Relaxed structures from a DFT study of the reaction Si (adatom) + Al (top layer) → Si (top layer) + Al (adatom) (an adatom's exchange into the top layer) on clean AlN(10-10)

They can include metastable forms and reference structures, such as a clean host or a free molecule. Learned potentials proposed many of the starting structures, and made any amorphous part.

A slab (Al48H16N48Si), relaxed in r2SCAN+rVV10 with the first 48 atoms held:
113
Lattice="12.4152 0 0 0 9.9456 0 0 0 22.5" pbc="T T F"
H 0 4.48 6
H 3.104 4.48 6
H 6.208 4.48 6
H 9.311 4.48 6
H 0 9.453 6
H 3.104 9.453 6
H 6.208 9.453 6
H 9.311 9.453 6
H 0 2.213 6.542
H 3.104 2.213 6.542
H 6.208 2.213 6.542
H 9.311 2.213 6.542
H 0 7.186 6.542
H 3.104 7.186 6.542
H 6.208 7.186 6.542
H 9.311 7.186 6.542
Al 0 0 7.501
Al 3.104 0 7.501
Al 6.208 0 7.501
Al 9.311 0 7.501
N 0 1.898 7.501
N 3.104 1.898 7.501
N 6.208 1.898 7.501
N 9.311 1.898 7.501
Al 0 4.973 7.501
Al 3.104 4.973 7.501
Al 6.208 4.973 7.501
Al 9.311 4.973 7.501
N 0 6.871 7.501
N 3.104 6.871 7.501
N 6.208 6.871 7.501
N 9.311 6.871 7.501
Al 1.552 2.486 8.397
Al 4.656 2.486 8.397
Al 7.76 2.486 8.397
Al 10.863 2.486 8.397
N 1.552 4.385 8.397
N 4.656 4.385 8.397
N 7.76 4.385 8.397
N 10.863 4.385 8.397
Al 1.552 7.459 8.397
Al 4.656 7.459 8.397
Al 7.76 7.459 8.397
Al 10.863 7.459 8.397
N 1.552 9.357 8.397
N 4.656 9.357 8.397
N 7.76 9.357 8.397
N 10.863 9.357 8.397
N 1.565 1.877 10.186
N 4.656 1.873 10.167
N 7.747 1.877 10.187
N 10.863 1.875 10.184
Al 1.552 4.943 10.196
Al 4.656 4.947 10.189
Al 7.76 4.943 10.196
Al 10.863 4.937 10.201
N 4.656 6.847 10.172
N 1.559 6.851 10.186
N 7.752 6.851 10.186
N 10.863 6.85 10.186
Al 1.548 9.91 10.187
Al 4.656 9.914 10.175
Al 7.763 9.91 10.187
Al 10.863 9.908 10.2
Al 3.129 2.506 11.049
Al 6.182 2.506 11.049
Al 0.007 2.482 11.051
Al 9.304 2.482 11.051
N 0.002 4.366 11.089
N 3.107 4.381 11.08
N 6.205 4.381 11.08
N 9.309 4.366 11.089
Al 3.124 7.43 11.076
Al 6.188 7.43 11.076
Al 0.007 7.451 11.057
Al 9.305 7.451 11.057
N 0.003 9.337 11.09
N 3.11 9.324 11.058
N 6.202 9.324 11.058
N 9.308 9.337 11.09
Al 3.079 9.907 12.848
Al 6.233 9.907 12.848
N 0.014 1.844 12.889
N 9.297 1.844 12.889
N 3.168 1.867 12.869
N 6.143 1.867 12.869
N 0.014 6.824 12.901
N 3.144 6.815 12.915
N 6.167 6.814 12.915
N 9.298 6.824 12.901
Al 0.009 4.916 12.965
Al 3.121 4.896 12.957
Al 6.19 4.896 12.957
Al 9.303 4.916 12.965
Al 0.003 9.889 12.961
Al 9.308 9.888 12.961
Al 1.581 2.575 13.531
Al 7.731 2.575 13.531
Al 10.863 2.582 13.527
Al 1.583 7.547 13.549
Al 7.729 7.547 13.549
Al 10.863 7.553 13.536
N 4.656 4.154 13.649
N 1.565 4.323 13.719
N 7.747 4.323 13.719
N 10.863 4.333 13.719
N 1.583 9.315 13.705
N 7.728 9.315 13.705
N 10.863 9.306 13.727
N 4.656 9.353 13.662
Si 4.656 2.46 13.78
Al 4.656 7.506 13.811
Al 4.656 0.194 15.371
